Relaxed surfaces of CaZn4O5 (Cmc21)

Miller indices refer to the conventional cell with roughly a = 3.3 Å, b = 28.9 Å, c = 5.3 Å. A slab's termination, or an adsorbate's site, needn't be the most stable one. Unless it was free, the lattice is the bulk crystal's, which may come from another functional.

A (100) slab (20 Ca, 100 O and 80 Zn atoms), relaxed in r2SCAN+rVV10 with the first 80 atoms held:
200
Lattice="5.2261 0 0 0 28.9391 0 0 0 30.0528" pbc="T T F"
Zn 0.061 0.815 12.521
O 3.311 1.059 12.521
Zn 2.575 4.864 12.521
O 0.629 5.036 12.521
O 3.251 6.708 12.521
Zn 0.014 6.871 12.521
O 0.372 10.632 12.521
Ca 2.645 10.658 12.521
Zn 0.023 12.589 12.521
O 3.288 12.81 12.521
O 0.675 16.129 12.521
Zn 2.636 16.35 12.521
Ca 0.032 18.282 12.521
O 2.985 18.308 12.521
Zn 2.627 22.068 12.521
O 0.637 22.231 12.521
O 3.242 23.903 12.521
Zn 5.188 24.075 12.521
O 0.698 27.88 12.521
Zn 2.674 28.124 12.521
O 0.675 1.66 14.191
Zn 2.636 1.881 14.191
Ca 0.032 3.812 14.191
O 2.985 3.838 14.191
Zn 2.627 7.599 14.191
O 0.637 7.761 14.191
O 3.242 9.434 14.191
Zn 5.188 9.605 14.191
O 0.698 13.41 14.191
Zn 2.674 13.654 14.191
Zn 0.061 15.285 14.191
O 3.311 15.529 14.191
Zn 2.575 19.334 14.191
O 0.629 19.505 14.191
O 3.251 21.178 14.191
Zn 0.014 21.34 14.191
O 0.372 25.101 14.191
Ca 2.645 25.127 14.191
Zn 0.023 27.058 14.191
O 3.288 27.28 14.191
Zn 0.061 0.815 15.862
O 3.311 1.059 15.862
Zn 2.575 4.864 15.862
O 0.629 5.036 15.862
O 3.251 6.708 15.862
Zn 0.014 6.871 15.862
O 0.372 10.632 15.862
Ca 2.645 10.658 15.862
Zn 0.023 12.589 15.862
O 3.288 12.81 15.862
O 0.675 16.129 15.862
Zn 2.636 16.35 15.862
Ca 0.032 18.282 15.862
O 2.985 18.308 15.862
Zn 2.627 22.068 15.862
O 0.637 22.231 15.862
O 3.242 23.903 15.862
Zn 5.188 24.075 15.862
O 0.698 27.88 15.862
Zn 2.674 28.124 15.862
O 0.675 1.66 17.532
Zn 2.636 1.881 17.532
Ca 0.032 3.812 17.532
O 2.985 3.838 17.532
Zn 2.627 7.599 17.532
O 0.637 7.761 17.532
O 3.242 9.434 17.532
Zn 5.188 9.605 17.532
O 0.698 13.41 17.532
Zn 2.674 13.654 17.532
Zn 0.061 15.285 17.532
O 3.311 15.529 17.532
Zn 2.575 19.334 17.532
O 0.629 19.505 17.532
O 3.251 21.178 17.532
Zn 0.014 21.34 17.532
O 0.372 25.101 17.532
Ca 2.645 25.127 17.532
Zn 0.023 27.058 17.532
O 3.288 27.28 17.532
Ca 0.156 4.006 7.183
Ca 2.769 24.933 7.183
O 3.302 9.388 7.289
O 0.689 19.551 7.289
O 3.193 3.92 7.519
O 0.58 25.019 7.519
O 0.71 7.622 7.621
O 0.738 13.375 7.625
O 3.351 15.564 7.625
O 3.323 21.317 7.621
Zn 5.098 9.28 7.749
Zn 2.485 19.659 7.749
O 0.708 2.01 7.774
Zn 2.562 7.772 7.845
Zn 5.175 21.167 7.845
O 3.321 26.929 7.774
Zn 2.488 13.926 7.894
Zn 5.101 15.013 7.894
Zn 2.564 2.211 8.007
Zn 5.177 26.728 8.007
Ca 2.647 10.699 8.909
Ca 0.034 18.24 8.909
O 0.699 4.998 9.041
O 3.312 23.941 9.041
Zn 2.652 4.866 9.144
O 0.383 10.568 9.138
O 2.996 18.371 9.138
Zn 0.039 24.073 9.144
Zn 0.079 0.884 9.185
Zn 0.034 12.495 9.231
O 3.326 12.81 9.24
O 0.713 16.129 9.24
Zn 2.647 16.444 9.231
Zn 2.692 28.055 9.185
O 3.322 0.99 9.264
O 3.302 6.722 9.284
Zn 0.06 6.784 9.271
O 0.689 22.217 9.284
Zn 2.673 22.155 9.271
O 0.709 27.949 9.264
Ca 0.071 3.812 10.749
O 3.208 9.525 10.72
O 0.594 19.414 10.72
Ca 2.684 25.127 10.749
O 0.691 1.682 10.913
Zn 2.635 1.89 10.905
O 3.002 3.851 10.85
Zn 2.634 7.674 10.916
O 0.644 7.786 10.887
Zn 5.166 9.622 10.858
O 0.701 13.407 10.862
Zn 2.668 13.658 10.898
Zn 0.055 15.281 10.898
O 3.314 15.532 10.862
Zn 2.553 19.317 10.858
O 3.257 21.153 10.887
Zn 0.021 21.265 10.916
O 0.389 25.089 10.85
Zn 0.022 27.049 10.905
O 3.304 27.258 10.913
Zn 0.021 6.796 19.137
Zn 0.022 12.58 19.148
O 3.304 12.788 19.14
O 0.691 16.151 19.14
Zn 2.635 16.36 19.148
Zn 2.634 22.143 19.137
Zn 0.055 0.811 19.155
O 3.314 1.062 19.191
Zn 2.553 4.847 19.195
O 3.257 6.684 19.165
O 0.389 10.619 19.203
O 3.002 18.32 19.203
O 0.644 22.256 19.165
Zn 5.166 24.092 19.195
O 0.701 27.877 19.191
Zn 2.668 28.128 19.155
O 0.594 4.944 19.333
Ca 2.684 10.657 19.304
Ca 0.071 18.282 19.304
O 3.208 23.995 19.333
O 0.713 1.659 20.813
Zn 2.647 1.974 20.822
O 0.689 7.747 20.768
Zn 2.673 7.686 20.782
O 0.709 13.479 20.789
O 3.322 15.46 20.789
O 3.302 21.192 20.768
Zn 0.06 21.253 20.782
Zn 0.034 26.965 20.822
O 3.326 27.28 20.813
O 2.996 3.901 20.915
Zn 0.039 9.604 20.908
Zn 2.692 13.586 20.868
Zn 0.079 15.353 20.868
Zn 2.652 19.335 20.908
O 0.383 25.038 20.915
O 3.312 9.471 21.012
O 0.699 19.468 21.012
Ca 0.034 3.77 21.144
Ca 2.647 25.169 21.144
Zn 5.177 12.258 22.046
Zn 2.564 16.681 22.046
Zn 5.101 0.543 22.159
Zn 5.175 6.698 22.207
Zn 2.562 22.241 22.207
Zn 2.488 28.396 22.159
Zn 2.485 5.19 22.304
O 3.321 12.46 22.279
O 0.708 16.479 22.279
Zn 5.098 23.749 22.304
O 3.351 1.094 22.428
O 3.323 6.848 22.432
O 0.71 22.091 22.432
O 0.738 27.845 22.428
O 0.58 10.55 22.533
O 3.193 18.389 22.533
O 0.689 5.081 22.764
O 3.302 23.858 22.764
Ca 2.769 10.464 22.87
Ca 0.156 18.475 22.87
